Relaxed structures from a DFT study of Pt on Hf's site in HfZrO4 (Pc)

They can include metastable forms and reference structures, such as a clean host or a free molecule. Learned potentials proposed many of the starting structures, and made any amorphous part.

A periodic cell (Hf23O96PtZr24, charge +1, net moment 1 μB), relaxed in HSE06:
144
Lattice="-5.2703 -10.0914 5.0721 -5.2277 5.0457 -10.1443 5.2845 -5.0457 -10.1443" pbc="T T T"
Zr -0.056 -1.168 -17.804
O -1.577 -5.059 -16.64
O -1.349 0.013 -16.45
O -0.538 -2.46 -15.862
Hf -2.426 -6.218 -15.234
Hf -2.48 -1.193 -15.156
Pt 0.49 -3.82 -14.989
O -1.032 -4.844 -14.069
O -3.748 -5.196 -13.944
O -3.802 -0.18 -13.946
O -1.179 0.185 -13.939
O -4.495 -7.899 -13.426
O -1.878 -7.181 -13.389
O -4.5 -2.843 -13.428
O -1.889 -2.153 -13.39
O 0.694 -2.89 -13.263
Zr -2.735 -8.879 -12.673
Zr -5.372 -6.233 -12.665
Zr -0.112 -6.22 -12.68
Zr -2.741 -3.841 -12.676
Zr -2.758 1.197 -12.665
Zr 2.59 -3.835 -12.594
Zr -0.153 -1.127 -12.624
O -4.001 -10.309 -11.392
O -1.369 -9.887 -11.404
O -4.011 -5.232 -11.401
O 1.273 -5.238 -11.402
O -1.373 -4.857 -11.446
O 3.892 -4.879 -11.37
O -4.013 -0.191 -11.391
O -1.392 0.188 -11.389
O -3.323 -7.916 -10.864
O -5.966 -7.293 -10.896
O -0.692 -7.226 -10.878
O -3.32 -2.86 -10.872
O 1.936 -2.847 -10.85
O -5.964 -2.209 -10.907
O -3.319 2.194 -10.874
O -0.696 -2.177 -10.831
Hf -2.428 -6.215 -10.156
Hf -2.398 -11.216 -10.12
Hf -5.054 -8.934 -10.128
Hf 0.201 -8.905 -10.146
Hf 2.833 -6.242 -10.113
Hf -5.062 -3.867 -10.133
Hf 0.212 -3.869 -10.142
Hf -2.439 -1.181 -10.12
Hf -5.055 1.166 -10.143
O -3.823 -10.29 -8.857
O -1.188 -9.901 -8.875
O -3.807 -5.236 -8.881
O 1.464 -5.222 -8.867
O -6.425 -4.892 -8.882
O -1.18 -4.865 -8.905
O 4.096 -4.858 -8.86
O -6.438 0.178 -8.926
O -1.185 0.19 -8.862
O -3.806 -0.191 -8.836
O 0.711 -7.9 -8.358
O -4.54 -2.868 -8.351
O -7.158 -2.218 -8.405
O -4.51 2.19 -8.356
O -1.92 -12.255 -8.329
O -4.547 -7.926 -8.342
O -7.162 -7.228 -8.333
O -1.919 -7.217 -8.345
O 3.389 -7.23 -8.293
O 0.737 -2.88 -8.322
O -1.899 -2.176 -8.326
Zr -0.141 -11.27 -7.597
Zr -2.774 -8.894 -7.588
Zr 2.47 -8.934 -7.622
Zr -5.39 -6.23 -7.599
Zr -0.146 -6.223 -7.617
Zr -8.014 -3.864 -7.61
Zr -2.783 -3.858 -7.622
Zr 2.506 -3.879 -7.578
Zr -5.453 -1.172 -7.584
Zr -0.133 -1.186 -7.606
Zr -2.78 1.18 -7.597
O -4.038 -10.261 -6.305
O 1.137 -10.252 -6.32
O -1.432 -9.908 -6.321
O -9.274 -5.232 -6.32
O -4.022 -5.214 -6.335
O 1.223 -5.242 -6.323
O -6.655 -4.874 -6.336
O -1.4 -4.849 -6.345
O -4.179 -0.054 -6.299
O -1.431 0.159 -6.324
O -0.738 -12.307 -5.817
O -3.347 -7.883 -5.802
O 1.961 -7.909 -5.798
O -5.966 -7.232 -5.781
O -0.705 -7.231 -5.814
O 1.938 -2.889 -5.781
O -8.608 -2.845 -5.821
O -3.348 -2.812 -5.828
O -5.984 -2.234 -5.811
O -0.691 -2.189 -5.783
O -3.275 2.165 -5.699
Hf 0.197 -13.949 -5.072
Hf 0.172 -8.905 -5.061
Hf -7.694 -6.222 -5.068
Hf -2.441 -6.211 -5.079
Hf -5.072 -3.869 -5.077
Hf 0.181 -3.881 -5.077
Hf -2.401 -1.208 -5.056
Hf -2.441 -11.256 -5.048
Hf -5.072 -8.902 -5.044
O -3.815 -10.264 -3.785
O -1.171 -9.925 -3.798
O -9.073 -5.217 -3.795
O -3.819 -5.22 -3.807
O -6.45 -4.852 -3.802
O -1.199 -4.863 -3.815
O -3.762 -0.111 -3.805
O -1.161 0.177 -3.778
O -1.913 -12.285 -3.261
O -4.549 -7.908 -3.257
O -1.917 -7.235 -3.289
O 0.702 -2.876 -3.264
O -4.526 -2.836 -3.29
O -1.921 -2.165 -3.264
O -7.19 -7.218 -3.243
Zr -2.778 -8.902 -2.512
Zr -5.41 -6.225 -2.53
Zr -0.166 -6.23 -2.529
Zr -2.78 -3.87 -2.534
Zr -0.128 -1.19 -2.517
O -1.415 -9.932 -1.256
O -4.039 -5.221 -1.27
O -1.411 -4.866 -1.282
O -4.05 -10.284 -1.246
O -3.365 -7.902 -0.735
O -5.991 -7.232 -0.723
O -3.341 -2.863 -0.716
O -0.719 -2.198 -0.711
Hf -2.458 -11.277 0.008
Hf -5.088 -8.913 0.013
Hf -2.458 -6.222 -0.012
O -3.821 -10.275 1.274
O -3.852 -5.243 1.257
O -4.571 -7.917 1.806

A periodic cell (Hf23O96PtZr24), relaxed in HSE06:
144
Lattice="-5.2703 -10.0914 5.0721 -5.2277 5.0457 -10.1443 5.2845 -5.0457 -10.1443" pbc="T T T"
Zr -0.088 -1.236 -17.707
O -1.582 -5.074 -16.638
O -1.351 0.108 -16.451
O -0.591 -2.295 -15.883
Hf -2.43 -6.225 -15.229
Hf -2.379 -1.24 -15.191
Pt 0.48 -3.806 -14.986
O -1.05 -4.835 -14.062
O -3.786 -0.195 -13.967
O -3.758 -5.206 -13.943
O -1.167 0.193 -13.934
O -4.501 -7.898 -13.418
O -1.881 -7.185 -13.388
O -4.517 -2.864 -13.41
O -1.902 -2.146 -13.365
O 0.684 -2.87 -13.254
Zr -2.744 -8.893 -12.674
Zr -5.372 -6.229 -12.663
Zr -0.12 -6.215 -12.694
Zr -2.742 -3.845 -12.682
Zr -2.759 1.177 -12.686
Zr 2.567 -3.841 -12.614
Zr -0.146 -1.126 -12.633
O -3.983 -10.277 -11.394
O -1.366 -9.885 -11.401
O -4.011 -5.225 -11.4
O 1.267 -5.237 -11.415
O -1.374 -4.855 -11.445
O 3.886 -4.874 -11.377
O -4.01 -0.192 -11.408
O -1.394 0.195 -11.387
O -3.323 -7.901 -10.864
O -5.953 -7.261 -10.876
O -0.689 -7.221 -10.872
O -3.316 -2.862 -10.863
O -5.958 -2.202 -10.905
O -3.319 2.19 -10.882
O 1.94 -2.855 -10.847
O -0.69 -2.17 -10.822
Hf -2.427 -6.212 -10.155
Hf 0.21 -3.869 -10.15
Hf -5.053 1.165 -10.155
Hf -2.409 -11.216 -10.123
Hf -5.052 -8.925 -10.134
Hf 0.203 -8.903 -10.143
Hf 2.839 -6.24 -10.119
Hf -5.063 -3.861 -10.131
Hf -2.434 -1.181 -10.126
O -3.814 -10.275 -8.857
O -1.185 -9.902 -8.872
O -3.808 -5.233 -8.879
O 1.455 -5.223 -8.885
O -6.428 -4.888 -8.877
O -1.181 -4.86 -8.904
O -3.806 -0.191 -8.862
O -6.432 0.177 -8.926
O -1.183 0.186 -8.86
O 4.094 -4.884 -8.848
O 0.704 -7.904 -8.352
O -7.162 -2.223 -8.405
O -4.513 2.185 -8.372
O -1.927 -12.255 -8.327
O -4.546 -7.92 -8.333
O -7.166 -7.229 -8.334
O -1.921 -7.214 -8.344
O 3.361 -7.235 -8.32
O -4.542 -2.868 -8.345
O 0.73 -2.878 -8.329
O -1.907 -2.172 -8.321
Zr -0.144 -11.274 -7.593
Zr -2.772 -8.891 -7.587
Zr 2.475 -8.928 -7.602
Zr -5.398 -6.232 -7.597
Zr -0.141 -6.221 -7.618
Zr -8.019 -3.862 -7.603
Zr -2.784 -3.858 -7.62
Zr 2.507 -3.887 -7.592
Zr -5.444 -1.163 -7.581
Zr -0.133 -1.192 -7.603
Zr -2.794 1.171 -7.596
O -4.037 -10.262 -6.305
O 1.132 -10.262 -6.314
O -1.434 -9.91 -6.319
O -9.285 -5.239 -6.319
O -4.024 -5.218 -6.334
O 1.239 -5.246 -6.346
O -6.663 -4.879 -6.33
O -1.396 -4.851 -6.349
O -4.159 -0.065 -6.331
O -1.426 0.165 -6.325
O -0.732 -12.309 -5.804
O -3.347 -7.885 -5.795
O 1.926 -7.92 -5.787
O -5.964 -7.23 -5.774
O -0.714 -7.232 -5.814
O -8.611 -2.855 -5.814
O 1.934 -2.874 -5.794
O -3.347 -2.822 -5.822
O -5.982 -2.238 -5.806
O -0.694 -2.193 -5.784
O -3.289 2.18 -5.715
Hf 0.188 -13.973 -5.052
Hf 0.167 -8.905 -5.061
Hf -7.708 -6.228 -5.059
Hf -2.441 -6.209 -5.08
Hf -5.076 -3.873 -5.073
Hf 0.202 -3.894 -5.086
Hf -2.414 -1.2 -5.069
Hf -2.44 -11.263 -5.047
Hf -5.077 -8.905 -5.045
O -3.815 -10.266 -3.785
O -1.179 -9.926 -3.794
O -9.067 -5.217 -3.79
O -3.816 -5.221 -3.805
O -6.447 -4.857 -3.799
O -1.193 -4.862 -3.822
O -3.779 -0.128 -3.813
O -1.171 0.18 -3.786
O -1.912 -12.284 -3.257
O -4.551 -7.909 -3.255
O -1.918 -7.233 -3.291
O 0.702 -2.88 -3.274
O -4.533 -2.843 -3.285
O -1.93 -2.161 -3.271
O -7.191 -7.221 -3.236
Zr -2.779 -8.901 -2.515
Zr -5.412 -6.226 -2.526
Zr -0.154 -6.228 -2.544
Zr -2.779 -3.865 -2.534
Zr -0.135 -1.193 -2.526
O -1.418 -9.921 -1.254
O -4.037 -5.223 -1.267
O -1.408 -4.868 -1.288
O -4.051 -10.279 -1.248
O -3.364 -7.899 -0.734
O -5.988 -7.228 -0.717
O -3.344 -2.863 -0.721
O -0.725 -2.206 -0.735
Hf -2.457 -11.275 0.008
Hf -5.089 -8.911 0.011
Hf -2.454 -6.219 -0.008
O -3.826 -10.273 1.274
O -3.845 -5.238 1.264
O -4.576 -7.916 1.806

A periodic cell (Hf23O96PtZr24, charge -1, net moment 1 μB), relaxed in HSE06:
144
Lattice="-5.2703 -10.0914 5.0721 -5.2277 5.0457 -10.1443 5.2845 -5.0457 -10.1443" pbc="T T T"
Zr -0.098 -1.225 -17.713
O -1.505 -5.026 -16.614
O -1.361 0.155 -16.467
O -0.661 -2.199 -15.881
Hf -2.419 -6.208 -15.237
Hf -2.403 -1.201 -15.201
Pt 0.333 -3.706 -14.971
O -3.79 -5.223 -13.951
O -1.164 -4.773 -14.021
O -3.811 -0.183 -13.97
O -1.189 0.212 -13.948
O -4.51 -7.907 -13.405
O -1.89 -7.17 -13.394
O -4.521 -2.865 -13.413
O -1.914 -2.124 -13.348
O 0.728 -2.885 -12.975
Zr -2.744 -8.887 -12.673
Zr -5.366 -6.222 -12.664
Zr -0.128 -6.179 -12.721
Zr -2.749 -3.849 -12.696
Zr -2.766 1.181 -12.691
Zr 2.538 -3.863 -12.634
Zr -0.156 -1.134 -12.622
O -3.994 -10.267 -11.4
O -1.382 -9.897 -11.401
O 1.28 -5.271 -11.414
O -3.996 -5.219 -11.402
O 3.897 -4.863 -11.385
O -1.362 -4.843 -11.436
O -4.011 -0.185 -11.435
O -1.388 0.204 -11.391
O -3.319 -7.897 -10.858
O -5.938 -7.238 -10.854
O -0.687 -7.22 -10.878
O -3.309 -2.86 -10.853
O -5.947 -2.193 -10.894
O -3.32 2.194 -10.883
O -0.675 -2.139 -10.762
O 2.015 -2.917 -10.73
Hf -2.414 -6.207 -10.154
Hf 0.226 -3.862 -10.164
Hf -5.055 1.166 -10.165
Hf -2.429 -11.255 -10.138
Hf -5.059 -8.925 -10.138
Hf 0.196 -8.904 -10.146
Hf 2.838 -6.233 -10.131
Hf -5.051 -3.857 -10.126
Hf -2.433 -1.176 -10.128
O -3.831 -10.297 -8.863
O -1.197 -9.908 -8.878
O -3.803 -5.232 -8.876
O 1.448 -5.236 -8.883
O -6.427 -4.882 -8.877
O -1.174 -4.858 -8.902
O 4.09 -4.878 -8.859
O -3.822 -0.154 -8.932
O -6.435 0.182 -8.923
O -1.188 0.183 -8.864
O -7.156 -2.218 -8.39
O -4.529 2.174 -8.353
O -1.93 -12.264 -8.328
O -4.546 -7.932 -8.323
O 0.699 -7.92 -8.339
O -7.173 -7.216 -8.324
O -1.92 -7.219 -8.341
O 3.35 -7.227 -8.317
O -4.538 -2.873 -8.321
O 0.716 -2.889 -8.304
O -1.922 -2.161 -8.303
Zr -0.147 -11.275 -7.603
Zr -2.772 -8.908 -7.596
Zr 2.486 -8.931 -7.607
Zr -5.397 -6.233 -7.599
Zr -0.138 -6.223 -7.621
Zr -8.015 -3.861 -7.602
Zr -2.773 -3.856 -7.598
Zr 2.497 -3.878 -7.608
Zr -0.131 -1.184 -7.605
Zr -5.396 -1.15 -7.569
Zr -2.8 1.133 -7.587
O -3.838 -0.387 -6.461
O -1.383 -4.867 -6.353
O -4.02 -10.276 -6.303
O 1.171 -10.266 -6.328
O -1.415 -9.909 -6.327
O -9.28 -5.237 -6.324
O -4.023 -5.248 -6.335
O 1.241 -5.241 -6.346
O -6.653 -4.874 -6.328
O -1.334 0.22 -6.323
O -0.699 -12.283 -5.787
O -3.337 -7.901 -5.789
O 1.925 -7.919 -5.783
O -5.958 -7.232 -5.772
O -0.711 -7.231 -5.804
O -8.588 -2.857 -5.801
O 1.938 -2.874 -5.782
O -5.948 -2.211 -5.778
O -0.697 -2.181 -5.792
O -3.361 2.177 -5.762
O -3.287 -2.934 -5.73
Hf 0.194 -13.972 -5.059
Hf 0.174 -8.91 -5.073
Hf -7.701 -6.231 -5.053
Hf -2.445 -6.21 -5.08
Hf -5.061 -3.875 -5.064
Hf 0.191 -3.879 -5.091
Hf -2.436 -1.167 -5.106
Hf -2.429 -11.271 -5.042
Hf -5.071 -8.91 -5.046
O -3.854 -0.111 -3.851
O -3.817 -10.271 -3.788
O -1.187 -9.914 -3.797
O -9.067 -5.218 -3.793
O -3.828 -5.235 -3.798
O -6.451 -4.854 -3.794
O -1.205 -4.854 -3.826
O -1.197 0.179 -3.8
O -1.923 -7.226 -3.282
O -4.558 -2.852 -3.252
O 0.691 -2.873 -3.274
O -1.911 -12.259 -3.223
O -4.551 -7.919 -3.25
O -7.184 -7.226 -3.238
O -1.953 -2.144 -3.235
Zr -0.16 -6.22 -2.552
Zr -2.774 -8.906 -2.519
Zr -5.422 -6.232 -2.523
Zr -2.791 -3.851 -2.537
Zr -0.155 -1.184 -2.531
O -4.014 -10.29 -1.253
O -1.398 -9.905 -1.253
O -4.046 -5.226 -1.261
O -1.41 -4.865 -1.29
O -3.358 -7.899 -0.732
O -5.989 -7.223 -0.699
O -3.333 -2.881 -0.694
O -0.72 -2.19 -0.726
Hf -2.45 -11.27 0.004
Hf -5.08 -8.921 0.003
Hf -2.448 -6.217 -0.002
O -3.833 -10.27 1.269
O -3.846 -5.244 1.266
O -4.578 -7.922 1.82

A periodic cell (Hf23O96PtZr24, charge +1, net moment 1 μB), relaxed in DD-r2SCAN (20.5% exact exchange):
144
Lattice="-5.2573 -10.0683 5.0593 -5.2122 5.0342 -10.1186 5.2723 -5.0342 -10.1186" pbc="T T T"
Zr -0.054 -1.158 -17.767
O -1.553 -5.031 -16.586
O -1.334 0.02 -16.406
O -3.244 -2.857 -15.887
O -0.533 -2.449 -15.814
Hf -2.412 -6.197 -15.194
Hf -2.474 -1.178 -15.116
Pt 0.494 -3.82 -14.935
O -1.034 -4.829 -14.023
O -3.742 -5.19 -13.91
O -3.798 -0.183 -13.909
O -1.182 0.194 -13.906
O -4.489 -7.89 -13.379
O -4.49 -2.845 -13.382
O -1.879 -7.154 -13.341
O -1.885 -2.138 -13.349
O 0.685 -2.892 -13.208
Zr -2.723 -8.859 -12.64
Zr -5.353 -6.214 -12.633
Zr -0.108 -6.206 -12.64
Zr -2.725 -3.834 -12.644
Zr 2.586 -3.823 -12.56
Zr -0.148 -1.12 -12.59
Zr -2.748 1.197 -12.63
O -3.983 -10.293 -11.362
O -1.356 -9.859 -11.373
O -3.988 -5.222 -11.37
O 1.28 -5.228 -11.367
O -1.358 -4.841 -11.41
O -3.991 -0.191 -11.36
O -1.378 0.195 -11.357
O 3.893 -4.861 -11.34
O -5.944 -7.27 -10.855
O -5.941 -2.197 -10.865
O -3.308 -7.902 -10.82
O -0.685 -7.205 -10.832
O -3.303 -2.855 -10.831
O 1.938 -2.843 -10.804
O -0.687 -2.164 -10.787
O -3.304 2.188 -10.831
Hf -2.389 -11.189 -10.093
Hf -5.039 -8.914 -10.103
Hf 0.203 -8.887 -10.117
Hf -2.42 -6.197 -10.126
Hf 2.826 -6.221 -10.088
Hf -5.045 -3.857 -10.106
Hf 0.212 -3.859 -10.114
Hf -2.431 -1.173 -10.092
Hf -5.04 1.164 -10.116
O -1.191 -9.868 -8.854
O -3.803 -5.229 -8.859
O -6.413 -4.87 -8.86
O -1.183 -4.843 -8.881
O -6.426 0.188 -8.901
O -3.82 -10.274 -8.837
O 1.454 -5.215 -8.843
O 4.078 -4.834 -8.841
O -3.802 -0.192 -8.816
O -1.187 0.2 -8.841
O -7.144 -2.198 -8.371
O -1.922 -12.211 -8.293
O -4.541 -7.918 -8.309
O 0.703 -7.892 -8.323
O -7.149 -7.197 -8.299
O -1.92 -7.187 -8.308
O 3.373 -7.199 -8.26
O -4.532 -2.868 -8.318
O 0.729 -2.882 -8.286
O -1.901 -2.157 -8.292
O -4.505 2.177 -8.322
Zr -0.136 -11.24 -7.576
Zr -2.763 -8.875 -7.568
Zr 2.469 -8.913 -7.602
Zr -5.372 -6.212 -7.579
Zr -0.142 -6.205 -7.595
Zr -7.989 -3.853 -7.59
Zr 2.502 -3.866 -7.557
Zr -2.771 -3.849 -7.6
Zr -5.43 -1.163 -7.562
Zr -0.13 -1.179 -7.586
Zr -2.77 1.179 -7.574
O -4.016 -10.239 -6.287
O 1.149 -10.229 -6.301
O -1.416 -9.877 -6.303
O -9.24 -5.22 -6.304
O -4.002 -5.205 -6.317
O 1.229 -5.229 -6.303
O -6.627 -4.857 -6.317
O -1.386 -4.832 -6.326
O -4.142 -0.071 -6.276
O -1.411 0.168 -6.306
O -0.73 -12.27 -5.787
O -3.332 -7.868 -5.772
O -5.944 -7.209 -5.752
O -0.694 -7.207 -5.782
O -8.579 -2.838 -5.793
O -3.332 -2.811 -5.796
O -5.962 -2.221 -5.78
O -0.686 -2.175 -5.753
O 1.938 -2.883 -5.75
O -3.257 2.153 -5.663
Hf 0.2 -13.915 -5.06
Hf -7.671 -6.203 -5.054
Hf -2.433 -6.192 -5.064
Hf -5.057 -3.86 -5.063
Hf 0.179 -3.868 -5.061
Hf -2.433 -11.224 -5.034
Hf -5.057 -8.881 -5.03
Hf 0.176 -8.884 -5.047
Hf -2.399 -1.195 -5.047
O -3.81 -10.245 -3.777
O -1.172 -9.891 -3.79
O -9.054 -5.208 -3.791
O -3.814 -5.214 -3.798
O -6.439 -4.832 -3.794
O -1.202 -4.842 -3.805
O -3.757 -0.121 -3.786
O -1.167 0.189 -3.772
O -1.918 -7.205 -3.268
O -4.523 -2.842 -3.267
O -1.915 -12.24 -3.24
O -4.544 -7.899 -3.236
O -7.178 -7.187 -3.221
O 0.691 -2.877 -3.242
O -1.926 -2.144 -3.245
Zr -2.767 -8.881 -2.505
Zr -5.392 -6.207 -2.522
Zr -0.163 -6.212 -2.521
Zr -2.769 -3.858 -2.526
Zr -0.128 -1.182 -2.511
O -1.4 -9.902 -1.25
O -4.019 -5.211 -1.264
O -1.397 -4.847 -1.275
O -4.027 -10.262 -1.242
O -3.35 -7.886 -0.718
O -5.969 -7.208 -0.705
O -3.329 -2.857 -0.699
O -0.713 -2.184 -0.693
Hf -2.45 -11.245 0.009
Hf -5.073 -8.893 0.013
Hf -2.45 -6.204 -0.01
O -3.819 -10.256 1.268
O -3.848 -5.237 1.253
O -4.567 -7.907 1.814

A periodic cell (Hf23O96PtZr24), relaxed in DD-r2SCAN (20.5% exact exchange):
144
Lattice="-5.2573 -10.0683 5.0593 -5.2122 5.0342 -10.1186 5.2723 -5.0342 -10.1186" pbc="T T T"
Zr -0.082 -1.227 -17.662
O -1.559 -5.049 -16.583
O -1.334 0.116 -16.407
O -0.584 -2.281 -15.829
Hf -2.418 -6.205 -15.187
Hf -2.37 -1.23 -15.151
Pt 0.477 -3.797 -14.941
O -1.056 -4.815 -14.019
O -3.753 -5.2 -13.907
O -3.779 -0.199 -13.931
O -1.168 0.202 -13.9
O -4.493 -7.889 -13.371
O -4.508 -2.866 -13.362
O -1.881 -7.155 -13.34
O -1.899 -2.13 -13.321
O 0.678 -2.873 -13.208
Zr -0.115 -6.199 -12.656
Zr -2.747 1.176 -12.651
Zr -2.732 -8.872 -12.639
Zr -5.352 -6.21 -12.63
Zr -2.727 -3.837 -12.649
Zr 2.566 -3.833 -12.58
Zr -0.141 -1.119 -12.601
O -3.961 -10.254 -11.362
O -1.351 -9.857 -11.369
O -3.987 -5.214 -11.369
O 1.275 -5.227 -11.38
O -1.357 -4.837 -11.409
O -3.987 -0.193 -11.374
O -1.378 0.201 -11.356
O 3.888 -4.857 -11.346
O -5.935 -2.19 -10.861
O -3.306 -7.884 -10.819
O -5.93 -7.237 -10.833
O -0.68 -7.199 -10.827
O -3.299 -2.857 -10.82
O 1.941 -2.85 -10.806
O -0.681 -2.158 -10.781
O -3.304 2.183 -10.838
Hf -2.4 -11.188 -10.095
Hf -5.036 -8.904 -10.106
Hf 0.207 -8.884 -10.113
Hf -2.418 -6.193 -10.125
Hf 2.834 -6.22 -10.091
Hf -5.045 -3.852 -10.104
Hf 0.211 -3.86 -10.122
Hf -2.425 -1.173 -10.098
Hf -5.037 1.162 -10.126
O -3.803 -5.227 -8.857
O 1.447 -5.215 -8.861
O -6.415 -4.867 -8.855
O -1.183 -4.838 -8.879
O -6.419 0.188 -8.9
O -3.809 -10.258 -8.835
O -1.186 -9.87 -8.849
O 4.078 -4.862 -8.827
O -3.801 -0.195 -8.839
O -1.185 0.195 -8.839
O -7.146 -2.204 -8.369
O -1.928 -12.213 -8.292
O -4.539 -7.911 -8.298
O 0.698 -7.895 -8.315
O -7.152 -7.199 -8.3
O -1.92 -7.184 -8.308
O 3.347 -7.204 -8.286
O -4.534 -2.869 -8.31
O 0.724 -2.88 -8.295
O -1.907 -2.153 -8.286
O -4.506 2.171 -8.337
Zr -0.139 -11.245 -7.571
Zr -2.76 -8.871 -7.565
Zr 2.476 -8.906 -7.578
Zr -5.38 -6.214 -7.575
Zr -0.135 -6.203 -7.595
Zr -7.993 -3.853 -7.582
Zr 2.504 -3.876 -7.57
Zr -2.771 -3.849 -7.598
Zr -5.423 -1.157 -7.558
Zr -0.129 -1.185 -7.581
Zr -2.782 1.169 -7.574
O -4.015 -10.239 -6.287
O 1.142 -10.241 -6.295
O -1.418 -9.882 -6.3
O -9.25 -5.228 -6.301
O -4.002 -5.208 -6.315
O 1.248 -5.236 -6.324
O -6.634 -4.861 -6.311
O -1.38 -4.834 -6.328
O -4.124 -0.079 -6.305
O -1.408 0.173 -6.306
O -0.724 -12.274 -5.774
O -3.332 -7.87 -5.764
O 1.926 -7.903 -5.756
O -0.705 -7.209 -5.783
O 1.934 -2.868 -5.763
O -8.581 -2.85 -5.784
O -3.332 -2.821 -5.79
O -5.96 -2.225 -5.773
O -0.688 -2.181 -5.753
O -5.942 -7.207 -5.744
O -3.275 2.173 -5.686
Hf -2.432 -6.191 -5.064
Hf -5.06 -3.864 -5.058
Hf 0.202 -3.883 -5.07
Hf -2.41 -1.187 -5.057
Hf 0.191 -13.94 -5.037
Hf -2.432 -11.233 -5.033
Hf -5.061 -8.884 -5.03
Hf 0.17 -8.885 -5.046
Hf -7.685 -6.209 -5.044
O -3.811 -10.247 -3.777
O -1.182 -9.892 -3.785
O -9.049 -5.211 -3.78
O -3.811 -5.215 -3.794
O -6.435 -4.836 -3.789
O -1.196 -4.841 -3.811
O -3.776 -0.134 -3.798
O -1.175 0.191 -3.778
O -1.918 -7.202 -3.268
O 0.694 -2.882 -3.252
O -4.528 -2.847 -3.262
O -1.933 -2.141 -3.25
O -1.913 -12.241 -3.236
O -4.545 -7.9 -3.233
O -7.177 -7.191 -3.215
Zr -2.768 -8.88 -2.507
Zr -5.394 -6.208 -2.517
Zr -0.15 -6.21 -2.535
Zr -2.768 -3.854 -2.525
Zr -0.133 -1.186 -2.519
O -4.016 -5.212 -1.259
O -1.394 -4.85 -1.279
O -4.028 -10.256 -1.242
O -1.403 -9.891 -1.247
O -3.349 -7.882 -0.717
O -5.967 -7.205 -0.699
O -3.33 -2.857 -0.703
O -0.719 -2.195 -0.719
Hf -2.449 -11.244 0.01
Hf -5.074 -8.891 0.012
Hf -2.446 -6.2 -0.005
O -3.823 -10.254 1.27
O -3.839 -5.231 1.263
O -4.57 -7.907 1.814
